Relaxed structures from a DFT study of these cases:
- a 2-atom Al cluster on bare β-Mo2N(001)
- a single Al adatom on bare β-Mo2N(001)
- a 3-atom Al cluster on bare β-Mo2N(001)
- a 4-atom Al cluster on bare β-Mo2N(001)
- a 5-atom Al cluster on bare β-Mo2N(001)
- a 6-atom Al cluster on bare β-Mo2N(001)

They can include metastable forms and reference structures, such as a clean host or a free molecule. Learned potentials proposed many of the starting structures, and made any amorphous part.

A slab (Al5Mo64N32), relaxed in PBEsol with the first 48 atoms held:
101
Lattice="12.0144 0 0 0 12.0144 0 0 0 24.9" pbc="T T F"
Mo 3.004 0 2
Mo 9.011 0 2
Mo 0 3.004 2
Mo 6.007 3.004 2
Mo 3.004 6.007 2
Mo 9.011 6.007 2
Mo 0 9.011 2
Mo 6.007 9.011 2
N 4.505 1.502 2.11
N 10.513 1.502 2.11
N 1.502 4.505 2.11
N 7.509 4.505 2.11
N 4.505 7.509 2.11
N 10.513 7.509 2.11
N 1.502 10.513 2.11
N 7.509 10.513 2.11
Mo 0 0 2.221
Mo 6.007 0 2.221
Mo 3.004 3.004 2.221
Mo 9.011 3.004 2.221
Mo 0 6.007 2.221
Mo 6.007 6.007 2.221
Mo 3.004 9.011 2.221
Mo 9.011 9.011 2.221
Mo 1.502 1.502 3.975
Mo 7.509 1.502 3.975
Mo 4.505 4.505 3.975
Mo 10.513 4.505 3.975
Mo 1.502 7.509 3.975
Mo 7.509 7.509 3.975
Mo 4.505 10.513 3.975
Mo 10.513 10.513 3.975
N 3.004 0 4.085
N 9.011 0 4.085
N 0 3.004 4.085
N 6.007 3.004 4.085
N 3.004 6.007 4.085
N 9.011 6.007 4.085
N 0 9.011 4.085
N 6.007 9.011 4.085
Mo 4.505 1.502 4.196
Mo 10.513 1.502 4.196
Mo 1.502 4.505 4.196
Mo 7.509 4.505 4.196
Mo 4.505 7.509 4.196
Mo 10.513 7.509 4.196
Mo 1.502 10.513 4.196
Mo 7.509 10.513 4.196
Mo 6.004 6.005 5.945
N 7.503 7.502 6.035
N 1.514 1.505 6.057
N 7.503 1.503 6.051
Mo 9.038 2.974 6.112
N 4.51 4.509 6.057
N 10.516 4.506 6.057
N 1.496 7.517 6.053
Mo 3 9.043 6.146
N 4.504 10.515 6.058
N 10.514 10.504 6.057
Mo 0.011 12.002 6.148
Mo 6 0.001 6.154
Mo 3.034 3.013 6.179
Mo 2.963 5.979 6.25
Mo 11.994 6.003 6.172
Mo 9.055 6.052 6.236
Mo 6.032 9.032 6.25
Mo 9.004 8.99 6.153
Mo 9.013 0.001 6.254
Mo 0.008 3.003 6.261
Mo 5.946 2.956 6.263
Mo 0.013 9.017 6.268
Mo 2.993 12.007 6.263
Mo 10.536 1.477 7.933
N 5.994 6.012 7.943
Mo 1.49 10.518 7.946
Mo 1.469 1.485 8.022
Mo 4.542 1.527 8.034
Mo 1.475 4.503 7.952
Mo 7.539 4.51 7.953
Mo 1.523 7.482 8.016
Mo 4.516 7.531 7.967
Mo 10.496 7.47 8.009
Mo 7.472 10.493 8.003
Mo 10.529 10.563 8.021
Mo 7.491 1.536 8.058
Mo 4.38 4.421 8.086
Mo 10.476 4.567 8.066
Mo 7.625 7.62 8.069
Mo 4.527 10.427 8.068
N 9.108 2.926 8.195
N 5.999 12.008 8.238
N 2.891 2.961 8.33
N 0.039 6.003 8.309
N 2.925 9.027 8.28
N 9.101 9.086 8.269
N 0.018 12.005 8.346
Al 6.051 3.111 9.626
Al 8.882 5.944 9.785
Al 5.984 8.914 9.785
Al 5.953 5.951 9.899
Al 7.601 7.612 11.278

A slab (Al5Mo64N32, net moment 0.3 μB), relaxed in r2SCAN+rVV10 with the first 48 atoms held:
101
Lattice="12.0144 0 0 0 12.0144 0 0 0 24.9" pbc="T T F"
Mo 3.004 0 2
Mo 9.011 0 2
Mo 0 3.004 2
Mo 6.007 3.004 2
Mo 3.004 6.007 2
Mo 9.011 6.007 2
Mo 0 9.011 2
Mo 6.007 9.011 2
N 4.505 1.502 2.11
N 10.513 1.502 2.11
N 1.502 4.505 2.11
N 7.509 4.505 2.11
N 4.505 7.509 2.11
N 10.513 7.509 2.11
N 1.502 10.513 2.11
N 7.509 10.513 2.11
Mo 0 0 2.221
Mo 6.007 0 2.221
Mo 3.004 3.004 2.221
Mo 9.011 3.004 2.221
Mo 0 6.007 2.221
Mo 6.007 6.007 2.221
Mo 3.004 9.011 2.221
Mo 9.011 9.011 2.221
Mo 1.502 1.502 3.975
Mo 7.509 1.502 3.975
Mo 4.505 4.505 3.975
Mo 10.513 4.505 3.975
Mo 1.502 7.509 3.975
Mo 7.509 7.509 3.975
Mo 4.505 10.513 3.975
Mo 10.513 10.513 3.975
N 3.004 0 4.085
N 9.011 0 4.085
N 0 3.004 4.085
N 6.007 3.004 4.085
N 3.004 6.007 4.085
N 9.011 6.007 4.085
N 0 9.011 4.085
N 6.007 9.011 4.085
Mo 4.505 1.502 4.196
Mo 10.513 1.502 4.196
Mo 1.502 4.505 4.196
Mo 7.509 4.505 4.196
Mo 4.505 7.509 4.196
Mo 10.513 7.509 4.196
Mo 1.502 10.513 4.196
Mo 7.509 10.513 4.196
Mo 6.007 6.007 5.873
Mo 6.006 -0.001 6.139
N 1.512 1.512 6.07
N 7.509 1.503 6.058
Mo 9.042 2.972 6.131
N 4.522 4.522 6.096
N 10.509 4.502 6.057
Mo -0.001 6.006 6.139
N 1.503 7.509 6.058
N 7.491 7.491 6.097
Mo 2.972 9.042 6.131
N 4.502 10.509 6.057
N 10.501 10.501 6.07
Mo 0 0 6.155
Mo 3.023 3.023 6.197
Mo 8.991 8.991 6.196
Mo 9.014 0.002 6.28
Mo 5.94 2.933 6.277
Mo 12.013 3 6.281
Mo 2.933 5.94 6.277
Mo 9.079 6.073 6.278
Mo 0.002 9.014 6.28
Mo 6.072 9.079 6.278
Mo 3 12.013 6.281
Mo 10.545 1.469 7.948
N 6.007 6.006 7.897
Mo 1.469 10.545 7.948
Mo 1.459 1.459 8.044
Mo 4.56 1.511 8.048
Mo 7.507 4.507 7.986
Mo 1.51 4.56 8.047
Mo 4.507 7.507 7.986
Mo 10.505 7.455 8.047
Mo 7.455 10.505 8.047
Mo 10.556 10.556 8.043
Mo 7.493 1.559 8.079
Mo 4.347 4.347 8.141
Mo 10.457 4.522 8.079
Mo 1.559 7.493 8.079
Mo 7.669 7.669 8.142
Mo 4.522 10.457 8.079
N 6.008 0 8.236
N 9.115 2.9 8.242
N 0 6.008 8.236
N 2.9 9.115 8.242
N 2.877 2.877 8.334
N 9.138 9.138 8.333
N 0 0 8.409
Al 6.061 3.101 9.686
Al 8.914 5.954 9.684
Al 3.101 6.061 9.686
Al 5.954 8.914 9.684
Al 6.007 6.007 9.814

A slab (Al5Mo64N32), relaxed in RPBE with the first 48 atoms held:
101
Lattice="12.0144 0 0 0 12.0144 0 0 0 24.9" pbc="T T F"
Mo 3.004 0 2
Mo 9.011 0 2
Mo 0 3.004 2
Mo 6.007 3.004 2
Mo 3.004 6.007 2
Mo 9.011 6.007 2
Mo 0 9.011 2
Mo 6.007 9.011 2
N 4.505 1.502 2.11
N 10.513 1.502 2.11
N 1.502 4.505 2.11
N 7.509 4.505 2.11
N 4.505 7.509 2.11
N 10.513 7.509 2.11
N 1.502 10.513 2.11
N 7.509 10.513 2.11
Mo 0 0 2.221
Mo 6.007 0 2.221
Mo 3.004 3.004 2.221
Mo 9.011 3.004 2.221
Mo 0 6.007 2.221
Mo 6.007 6.007 2.221
Mo 3.004 9.011 2.221
Mo 9.011 9.011 2.221
Mo 1.502 1.502 3.975
Mo 7.509 1.502 3.975
Mo 4.505 4.505 3.975
Mo 10.513 4.505 3.975
Mo 1.502 7.509 3.975
Mo 7.509 7.509 3.975
Mo 4.505 10.513 3.975
Mo 10.513 10.513 3.975
N 3.004 0 4.085
N 9.011 0 4.085
N 0 3.004 4.085
N 6.007 3.004 4.085
N 3.004 6.007 4.085
N 9.011 6.007 4.085
N 0 9.011 4.085
N 6.007 9.011 4.085
Mo 4.505 1.502 4.196
Mo 10.513 1.502 4.196
Mo 1.502 4.505 4.196
Mo 7.509 4.505 4.196
Mo 4.505 7.509 4.196
Mo 10.513 7.509 4.196
Mo 1.502 10.513 4.196
Mo 7.509 10.513 4.196
Mo 6.007 6.007 5.961
N 1.51 1.51 6.12
N 7.509 1.503 6.106
N 4.516 4.516 6.135
N 10.511 4.505 6.106
N 1.503 7.509 6.106
N 7.499 7.499 6.134
N 4.505 10.511 6.106
N 10.504 10.504 6.119
Mo 0 0 6.215
Mo 6.007 0 6.23
Mo 9.031 2.983 6.212
Mo 0 6.007 6.23
Mo 2.983 9.031 6.212
Mo 3.005 0.002 6.331
Mo 5.956 2.946 6.321
Mo 0.002 3.005 6.331
Mo 3.021 3.021 6.27
Mo 2.946 5.955 6.321
Mo 9.069 6.059 6.321
Mo 8.994 8.994 6.27
Mo 12.013 9.009 6.331
Mo 6.059 9.069 6.321
Mo 9.009 12.013 6.331
Mo 10.546 1.469 8.038
N 6.007 6.007 8.012
Mo 1.469 10.546 8.038
Mo 1.461 1.461 8.118
Mo 4.552 1.516 8.142
Mo 7.512 4.502 8.085
Mo 1.516 4.552 8.142
Mo 4.502 7.512 8.085
Mo 10.499 7.463 8.142
Mo 7.463 10.499 8.142
Mo 10.554 10.554 8.118
Mo 7.49 1.552 8.155
Mo 4.367 4.367 8.216
Mo 10.463 4.524 8.155
Mo 1.552 7.49 8.155
Mo 7.648 7.647 8.216
Mo 4.524 10.462 8.155
N 6.007 0 8.358
N 2.889 2.889 8.438
N 9.112 2.903 8.356
N 0 6.007 8.358
N 2.903 9.112 8.356
N 9.125 9.125 8.438
N 0 0 8.521
Al 6.06 3.092 9.836
Al 8.922 5.954 9.835
Al 3.093 6.06 9.835
Al 5.955 8.922 9.835
Al 6.007 6.007 9.983

A slab (Al5Mo64N32, net moment 0.2 μB), relaxed in r2SCAN+rVV10 with the first 48 atoms held:
101
Lattice="12.0144 0 0 0 12.0144 0 0 0 24.9" pbc="T T F"
Mo 3.004 0 2
Mo 9.011 0 2
Mo 0 3.004 2
Mo 6.007 3.004 2
Mo 3.004 6.007 2
Mo 9.011 6.007 2
Mo 0 9.011 2
Mo 6.007 9.011 2
N 4.505 1.502 2.11
N 10.513 1.502 2.11
N 1.502 4.505 2.11
N 7.509 4.505 2.11
N 4.505 7.509 2.11
N 10.513 7.509 2.11
N 1.502 10.513 2.11
N 7.509 10.513 2.11
Mo 0 0 2.221
Mo 6.007 0 2.221
Mo 3.004 3.004 2.221
Mo 9.011 3.004 2.221
Mo 0 6.007 2.221
Mo 6.007 6.007 2.221
Mo 3.004 9.011 2.221
Mo 9.011 9.011 2.221
Mo 1.502 1.502 3.975
Mo 7.509 1.502 3.975
Mo 4.505 4.505 3.975
Mo 10.513 4.505 3.975
Mo 1.502 7.509 3.975
Mo 7.509 7.509 3.975
Mo 4.505 10.513 3.975
Mo 10.513 10.513 3.975
N 3.004 0 4.085
N 9.011 0 4.085
N 0 3.004 4.085
N 6.007 3.004 4.085
N 3.004 6.007 4.085
N 9.011 6.007 4.085
N 0 9.011 4.085
N 6.007 9.011 4.085
Mo 4.505 1.502 4.196
Mo 10.513 1.502 4.196
Mo 1.502 4.505 4.196
Mo 7.509 4.505 4.196
Mo 4.505 7.509 4.196
Mo 10.513 7.509 4.196
Mo 1.502 10.513 4.196
Mo 7.509 10.513 4.196
Mo 6.019 5.995 5.945
Mo 2.991 9.023 5.945
N 1.501 1.518 6.075
N 7.508 1.484 6.076
N 4.51 4.511 6.079
N 10.529 4.504 6.075
N 1.508 7.513 6.079
N 7.501 7.502 6.08
N 4.499 10.504 6.08
N 10.494 10.511 6.076
Mo 11.999 0.015 6.167
Mo 3.01 3.035 6.199
Mo 9.025 2.989 6.167
Mo 0.032 6.014 6.199
Mo 8.978 9.005 6.199
Mo 6.002 11.982 6.199
Mo 3.012 0.013 6.285
Mo 9.056 0.046 6.306
Mo 5.996 2.988 6.285
Mo 11.967 2.956 6.307
Mo 2.93 5.933 6.29
Mo 9.024 6.016 6.285
Mo 11.999 9 6.284
Mo 6.08 9.084 6.291
Mo 4.505 7.509 7.944
Mo 4.505 1.502 7.956
Mo 10.512 1.502 7.993
Mo 7.496 4.519 8
N 6.026 5.987 7.957
Mo 10.513 7.509 7.956
N 2.983 9.029 7.957
Mo 1.516 10.5 8
Mo 1.509 1.429 8.053
Mo 7.501 1.575 8.053
Mo 4.389 4.405 8.105
Mo 1.54 4.544 8.066
Mo 10.441 4.512 8.053
Mo 1.401 7.393 8.105
Mo 7.611 7.625 8.105
Mo 7.471 10.474 8.066
Mo 10.586 10.504 8.053
Mo 4.622 10.615 8.106
N 11.997 0.017 8.372
N 6.063 0.106 8.378
N 2.947 2.898 8.379
N 9.027 2.986 8.372
N 11.909 5.951 8.379
N 9.116 9.067 8.378
Al 3.095 6.099 9.778
Al 5.916 8.92 9.777
Al 6.054 5.963 9.913
Al 2.959 9.059 9.913
Al 4.506 7.51 11.448

A slab (Al5Mo64N32), relaxed in RPBE with the first 48 atoms held:
101
Lattice="12.0144 0 0 0 12.0144 0 0 0 24.9" pbc="T T F"
Mo 3.004 0 2
Mo 9.011 0 2
Mo 0 3.004 2
Mo 6.007 3.004 2
Mo 3.004 6.007 2
Mo 9.011 6.007 2
Mo 0 9.011 2
Mo 6.007 9.011 2
N 4.505 1.502 2.11
N 10.513 1.502 2.11
N 1.502 4.505 2.11
N 7.509 4.505 2.11
N 4.505 7.509 2.11
N 10.513 7.509 2.11
N 1.502 10.513 2.11
N 7.509 10.513 2.11
Mo 0 0 2.221
Mo 6.007 0 2.221
Mo 3.004 3.004 2.221
Mo 9.011 3.004 2.221
Mo 0 6.007 2.221
Mo 6.007 6.007 2.221
Mo 3.004 9.011 2.221
Mo 9.011 9.011 2.221
Mo 1.502 1.502 3.975
Mo 7.509 1.502 3.975
Mo 4.505 4.505 3.975
Mo 10.513 4.505 3.975
Mo 1.502 7.509 3.975
Mo 7.509 7.509 3.975
Mo 4.505 10.513 3.975
Mo 10.513 10.513 3.975
N 3.004 0 4.085
N 9.011 0 4.085
N 0 3.004 4.085
N 6.007 3.004 4.085
N 3.004 6.007 4.085
N 9.011 6.007 4.085
N 0 9.011 4.085
N 6.007 9.011 4.085
Mo 4.505 1.502 4.196
Mo 10.513 1.502 4.196
Mo 1.502 4.505 4.196
Mo 7.509 4.505 4.196
Mo 4.505 7.509 4.196
Mo 10.513 7.509 4.196
Mo 1.502 10.513 4.196
Mo 7.509 10.513 4.196
N 1.502 1.515 6.126
N 7.509 1.489 6.126
N 4.505 4.505 6.118
N 10.526 4.505 6.126
Mo 6.014 6 6.063
N 1.502 7.508 6.118
N 7.509 7.51 6.118
Mo 2.997 9.018 6.063
N 4.506 10.513 6.118
N 10.499 10.513 6.126
Mo 12.006 0.009 6.24
Mo 9.02 2.995 6.24
Mo 3.01 0.013 6.338
Mo 3.008 3.033 6.266
Mo 6.001 2.99 6.338
Mo 0.029 6.011 6.265
Mo 2.953 5.956 6.335
Mo 9.024 6.014 6.338
Mo 8.982 9.007 6.266
Mo 12.001 9.004 6.338
Mo 6.058 9.062 6.335
Mo 6.003 11.985 6.265
Mo 9.047 0.036 6.354
Mo 11.979 2.968 6.354
Mo 4.506 1.502 8.049
Mo 10.512 7.509 8.048
Mo 1.502 1.452 8.127
Mo 10.513 1.502 8.081
Mo 7.51 1.552 8.127
Mo 7.509 4.505 8.102
Mo 10.463 4.505 8.127
N 6.032 5.983 8.088
Mo 4.505 7.509 8.066
N 2.98 9.035 8.088
Mo 1.501 10.513 8.103
Mo 10.563 10.513 8.127
Mo 4.404 4.43 8.174
Mo 1.541 4.545 8.153
Mo 1.427 7.407 8.174
Mo 7.584 7.611 8.174
Mo 7.469 10.473 8.152
Mo 4.608 10.588 8.174
N 11.992 0.023 8.486
N 6.049 0.092 8.48
N 2.962 2.912 8.48
N 9.034 2.981 8.486
N 11.923 5.966 8.48
N 9.103 9.053 8.48
Al 3.084 6.088 9.941
Al 5.926 8.93 9.94
Al 6.076 5.938 10.085
Al 2.934 9.08 10.085
Al 4.506 7.509 11.653

A slab (Al6Mo64N32), relaxed in PBEsol with the first 48 atoms held:
102
Lattice="12.0144 0 0 0 12.0144 0 0 0 24.9" pbc="T T F"
Mo 3.004 0 2
Mo 9.011 0 2
Mo 0 3.004 2
Mo 6.007 3.004 2
Mo 3.004 6.007 2
Mo 9.011 6.007 2
Mo 0 9.011 2
Mo 6.007 9.011 2
N 4.505 1.502 2.11
N 10.513 1.502 2.11
N 1.502 4.505 2.11
N 7.509 4.505 2.11
N 4.505 7.509 2.11
N 10.513 7.509 2.11
N 1.502 10.513 2.11
N 7.509 10.513 2.11
Mo 0 0 2.221
Mo 6.007 0 2.221
Mo 3.004 3.004 2.221
Mo 9.011 3.004 2.221
Mo 0 6.007 2.221
Mo 6.007 6.007 2.221
Mo 3.004 9.011 2.221
Mo 9.011 9.011 2.221
Mo 1.502 1.502 3.975
Mo 7.509 1.502 3.975
Mo 4.505 4.505 3.975
Mo 10.513 4.505 3.975
Mo 1.502 7.509 3.975
Mo 7.509 7.509 3.975
Mo 4.505 10.513 3.975
Mo 10.513 10.513 3.975
N 3.004 0 4.085
N 9.011 0 4.085
N 0 3.004 4.085
N 6.007 3.004 4.085
N 3.004 6.007 4.085
N 9.011 6.007 4.085
N 0 9.011 4.085
N 6.007 9.011 4.085
Mo 4.505 1.502 4.196
Mo 10.513 1.502 4.196
Mo 1.502 4.505 4.196
Mo 7.509 4.505 4.196
Mo 4.505 7.509 4.196
Mo 10.513 7.509 4.196
Mo 1.502 10.513 4.196
Mo 7.509 10.513 4.196
Mo 9.028 2.984 5.935
Mo 5.986 6.024 5.932
N 7.503 7.505 6.038
N 1.512 1.508 6.058
N 7.513 1.503 6.057
N 4.51 4.508 6.058
N 10.517 4.502 6.06
N 1.493 7.509 6.056
Mo 2.993 9.046 6.141
N 4.507 10.52 6.063
N 10.513 10.505 6.056
Mo 6.003 0.01 6.185
Mo 3.031 3.016 6.188
Mo 2.968 5.971 6.248
Mo 11.991 5.998 6.19
Mo 9.077 6.06 6.231
Mo 9.004 8.986 6.161
Mo 0.002 12.012 6.151
Mo 5.942 2.936 6.257
Mo 0.011 3.013 6.261
Mo 0.02 9.029 6.266
Mo 6.035 9.027 6.251
Mo 2.98 11.997 6.264
Mo 9.008 12.013 6.256
N 9.052 2.988 7.934
Mo 7.519 4.524 7.888
N 5.977 6.024 7.933
Mo 1.463 1.482 8.022
Mo 4.526 1.528 8.042
Mo 10.517 1.495 7.965
Mo 1.496 4.505 7.957
Mo 1.534 7.494 8.02
Mo 4.504 7.534 7.961
Mo 10.492 7.473 8.019
Mo 1.494 10.522 7.955
Mo 7.471 10.463 8.005
Mo 10.531 10.559 8.02
Mo 7.433 1.438 8.081
Mo 4.417 4.402 8.089
Mo 10.563 4.611 8.087
Mo 7.63 7.58 8.076
Mo 4.541 10.413 8.08
N 2.896 2.962 8.338
N 0.081 6.039 8.346
N 2.929 9.036 8.28
N 9.098 9.078 8.277
N 0.017 12.003 8.333
N 5.963 11.97 8.288
Al 6.124 3.115 9.631
Al 8.884 5.871 9.805
Al 5.995 8.881 9.802
Al 9.024 2.998 9.881
Al 5.919 5.961 9.901
Al 7.58 7.531 11.3

A slab (Al6Mo64N32), relaxed in PBEsol with the first 48 atoms held:
102
Lattice="12.0144 0 0 0 12.0144 0 0 0 24.9" pbc="T T F"
Mo 3.004 0 2
Mo 9.011 0 2
Mo 0 3.004 2
Mo 6.007 3.004 2
Mo 3.004 6.007 2
Mo 9.011 6.007 2
Mo 0 9.011 2
Mo 6.007 9.011 2
N 4.505 1.502 2.11
N 10.513 1.502 2.11
N 1.502 4.505 2.11
N 7.509 4.505 2.11
N 4.505 7.509 2.11
N 10.513 7.509 2.11
N 1.502 10.513 2.11
N 7.509 10.513 2.11
Mo 0 0 2.221
Mo 6.007 0 2.221
Mo 3.004 3.004 2.221
Mo 9.011 3.004 2.221
Mo 0 6.007 2.221
Mo 6.007 6.007 2.221
Mo 3.004 9.011 2.221
Mo 9.011 9.011 2.221
Mo 1.502 1.502 3.975
Mo 7.509 1.502 3.975
Mo 4.505 4.505 3.975
Mo 10.513 4.505 3.975
Mo 1.502 7.509 3.975
Mo 7.509 7.509 3.975
Mo 4.505 10.513 3.975
Mo 10.513 10.513 3.975
N 3.004 0 4.085
N 9.011 0 4.085
N 0 3.004 4.085
N 6.007 3.004 4.085
N 3.004 6.007 4.085
N 9.011 6.007 4.085
N 0 9.011 4.085
N 6.007 9.011 4.085
Mo 4.505 1.502 4.196
Mo 10.513 1.502 4.196
Mo 1.502 4.505 4.196
Mo 7.509 4.505 4.196
Mo 4.505 7.509 4.196
Mo 10.513 7.509 4.196
Mo 1.502 10.513 4.196
Mo 7.509 10.513 4.196
Mo 11.995 0.011 5.904
Mo 3.023 9 5.904
N 7.502 1.496 6.05
N 7.516 7.515 6.05
N 1.488 1.49 6.059
Mo 9.006 3.029 6.136
N 4.501 4.495 6.054
N 10.517 4.516 6.053
Mo 6.012 5.981 6.136
N 1.516 7.521 6.06
N 4.506 10.506 6.058
N 10.512 10.52 6.058
Mo 3.079 0.056 6.236
Mo 0.009 3.002 6.249
Mo 2.999 2.989 6.167
Mo 0.004 6.021 6.167
Mo 2.994 6.009 6.249
Mo 6.043 9.042 6.246
Mo 9.033 9.027 6.179
Mo 11.939 8.955 6.236
Mo 5.984 11.998 6.179
Mo 8.975 11.983 6.246
Mo 6.036 3.022 6.253
Mo 8.982 5.989 6.253
N 11.975 0 7.915
Mo 7.509 4.505 7.949
N 3.043 9.011 7.915
Mo 1.502 10.512 7.902
Mo 7.509 10.512 7.949
Mo 4.514 1.469 8.025
Mo 7.536 1.508 8.009
Mo 10.518 1.508 7.973
Mo 4.5 7.503 7.973
Mo 7.482 7.502 8.009
Mo 10.504 7.542 8.025
Mo 1.646 1.59 8.088
Mo 10.504 4.415 8.065
Mo 1.502 4.505 8.07
Mo 4.514 4.596 8.065
Mo 1.357 7.421 8.088
Mo 10.412 10.399 8.083
Mo 4.606 10.626 8.083
N 3.136 3.04 8.242
N 11.882 5.971 8.242
N 6.12 0.034 8.339
N 8.94 3.016 8.28
N 6.078 5.994 8.28
N 8.898 8.976 8.339
Al 0.007 2.926 9.642
Al 2.996 6.085 9.641
Al 0.086 9.122 9.638
Al 2.917 11.903 9.638
Al 11.982 0.012 9.853
Al 3.036 8.999 9.853

A slab (Al6Mo64N32), relaxed in PBEsol with the first 48 atoms held:
102
Lattice="12.0144 0 0 0 12.0144 0 0 0 24.9" pbc="T T F"
Mo 3.004 0 2
Mo 9.011 0 2
Mo 0 3.004 2
Mo 6.007 3.004 2
Mo 3.004 6.007 2
Mo 9.011 6.007 2
Mo 0 9.011 2
Mo 6.007 9.011 2
N 4.505 1.502 2.11
N 10.513 1.502 2.11
N 1.502 4.505 2.11
N 7.509 4.505 2.11
N 4.505 7.509 2.11
N 10.513 7.509 2.11
N 1.502 10.513 2.11
N 7.509 10.513 2.11
Mo 0 0 2.221
Mo 6.007 0 2.221
Mo 3.004 3.004 2.221
Mo 9.011 3.004 2.221
Mo 0 6.007 2.221
Mo 6.007 6.007 2.221
Mo 3.004 9.011 2.221
Mo 9.011 9.011 2.221
Mo 1.502 1.502 3.975
Mo 7.509 1.502 3.975
Mo 4.505 4.505 3.975
Mo 10.513 4.505 3.975
Mo 1.502 7.509 3.975
Mo 7.509 7.509 3.975
Mo 4.505 10.513 3.975
Mo 10.513 10.513 3.975
N 3.004 0 4.085
N 9.011 0 4.085
N 0 3.004 4.085
N 6.007 3.004 4.085
N 3.004 6.007 4.085
N 9.011 6.007 4.085
N 0 9.011 4.085
N 6.007 9.011 4.085
Mo 4.505 1.502 4.196
Mo 10.513 1.502 4.196
Mo 1.502 4.505 4.196
Mo 7.509 4.505 4.196
Mo 4.505 7.509 4.196
Mo 10.513 7.509 4.196
Mo 1.502 10.513 4.196
Mo 7.509 10.513 4.196
Mo 6.022 5.993 5.861
Mo 2.989 9.025 5.917
N 7.503 1.498 6.049
N 10.517 4.511 6.049
N 1.502 7.514 6.05
N 4.5 10.513 6.05
N 1.512 1.509 6.056
Mo 9.044 2.97 6.105
N 4.518 4.518 6.084
N 7.497 7.497 6.084
N 10.505 10.503 6.056
Mo 0.01 12.005 6.146
Mo 3.023 3.023 6.182
Mo 2.929 5.948 6.242
Mo 0.008 6.011 6.179
Mo 8.992 8.992 6.182
Mo 6.066 9.086 6.242
Mo 6.004 12.007 6.179
Mo 3.012 0.004 6.253
Mo 9.027 0.009 6.252
Mo 5.946 2.947 6.251
Mo 12.005 2.987 6.252
Mo 9.068 6.069 6.25
Mo 12.011 9.002 6.253
Mo 10.539 1.475 7.936
N 6.019 5.996 7.872
Mo 4.518 7.497 7.875
N 2.968 9.046 7.919
Mo 1.461 1.459 8.015
Mo 4.55 1.532 8.024
Mo 1.509 4.533 8.032
Mo 7.514 4.5 7.959
Mo 10.483 7.465 8.024
Mo 1.494 10.519 7.955
Mo 7.481 10.506 8.032
Mo 10.556 10.554 8.015
Mo 7.489 1.547 8.055
Mo 4.341 4.375 8.117
Mo 10.467 4.525 8.056
Mo 1.441 7.436 8.072
Mo 7.639 7.673 8.117
Mo 4.579 10.573 8.072
N 9.106 2.909 8.199
N -0.001 0.001 8.345
N 6.046 0.035 8.284
N 2.891 2.889 8.305
N 11.98 5.968 8.284
N 9.125 9.124 8.305
Al 6.06 3.095 9.641
Al 8.92 5.955 9.641
Al 3.1 6.129 9.625
Al 5.886 8.914 9.626
Al 6.013 6.002 9.805
Al 2.984 9.03 9.867

A slab (Al6Mo64N32), relaxed in PBEsol with the first 48 atoms held:
102
Lattice="12.0144 0 0 0 12.0144 0 0 0 24.9" pbc="T T F"
Mo 3.004 0 2
Mo 9.011 0 2
Mo 0 3.004 2
Mo 6.007 3.004 2
Mo 3.004 6.007 2
Mo 9.011 6.007 2
Mo 0 9.011 2
Mo 6.007 9.011 2
N 4.505 1.502 2.11
N 10.513 1.502 2.11
N 1.502 4.505 2.11
N 7.509 4.505 2.11
N 4.505 7.509 2.11
N 10.513 7.509 2.11
N 1.502 10.513 2.11
N 7.509 10.513 2.11
Mo 0 0 2.221
Mo 6.007 0 2.221
Mo 3.004 3.004 2.221
Mo 9.011 3.004 2.221
Mo 0 6.007 2.221
Mo 6.007 6.007 2.221
Mo 3.004 9.011 2.221
Mo 9.011 9.011 2.221
Mo 1.502 1.502 3.975
Mo 7.509 1.502 3.975
Mo 4.505 4.505 3.975
Mo 10.513 4.505 3.975
Mo 1.502 7.509 3.975
Mo 7.509 7.509 3.975
Mo 4.505 10.513 3.975
Mo 10.513 10.513 3.975
N 3.004 0 4.085
N 9.011 0 4.085
N 0 3.004 4.085
N 6.007 3.004 4.085
N 3.004 6.007 4.085
N 9.011 6.007 4.085
N 0 9.011 4.085
N 6.007 9.011 4.085
Mo 4.505 1.502 4.196
Mo 10.513 1.502 4.196
Mo 1.502 4.505 4.196
Mo 7.509 4.505 4.196
Mo 4.505 7.509 4.196
Mo 10.513 7.509 4.196
Mo 1.502 10.513 4.196
Mo 7.509 10.513 4.196
Mo 6.028 6.003 5.955
Mo 2.991 9.026 5.983
N 4.509 10.514 6.045
N 1.503 1.511 6.057
N 7.508 1.499 6.055
Mo 9.024 2.967 6.136
N 4.513 4.515 6.059
N 10.521 4.505 6.052
N 1.498 7.512 6.054
N 7.509 7.511 6.058
N 10.504 10.508 6.057
Mo 12.013 -0.001 6.15
Mo 3.012 3.021 6.163
Mo 0.022 6.014 6.174
Mo 2.938 5.957 6.241
Mo 9.046 6.037 6.246
Mo 8.983 9.001 6.178
Mo 6.066 9.073 6.25
Mo 6.012 12.007 6.162
Mo 3.004 0 6.251
Mo 9.046 0.024 6.261
Mo 5.972 2.975 6.26
Mo 11.978 2.97 6.264
Mo 12.005 9.007 6.26
Mo 4.509 7.499 7.936
Mo 10.514 7.51 7.943
Mo 1.474 1.448 8.019
Mo 4.547 1.536 8.006
Mo 10.527 1.499 7.959
Mo 1.514 4.549 8.028
Mo 7.511 4.51 7.973
Mo 10.48 4.528 8.014
N 6.033 6.008 7.958
N 2.973 9.022 7.977
Mo 1.511 10.512 7.982
Mo 7.477 10.473 8.037
Mo 10.544 10.529 8.02
Mo 7.483 1.564 8.066
Mo 4.342 4.394 8.081
Mo 1.435 7.413 8.068
Mo 7.6 7.623 8.073
Mo 4.579 10.571 8.055
N 6.051 0.021 8.27
N 11.994 -0.001 8.334
N 2.891 2.913 8.289
N 9.084 2.975 8.271
N 11.933 5.986 8.331
N 9.111 9.051 8.337
Al 6.016 3.099 9.644
Al 3.079 6.075 9.771
Al 5.92 8.947 9.754
Al 6.034 5.93 9.915
Al 2.965 9.073 9.943
Al 4.529 7.499 11.433
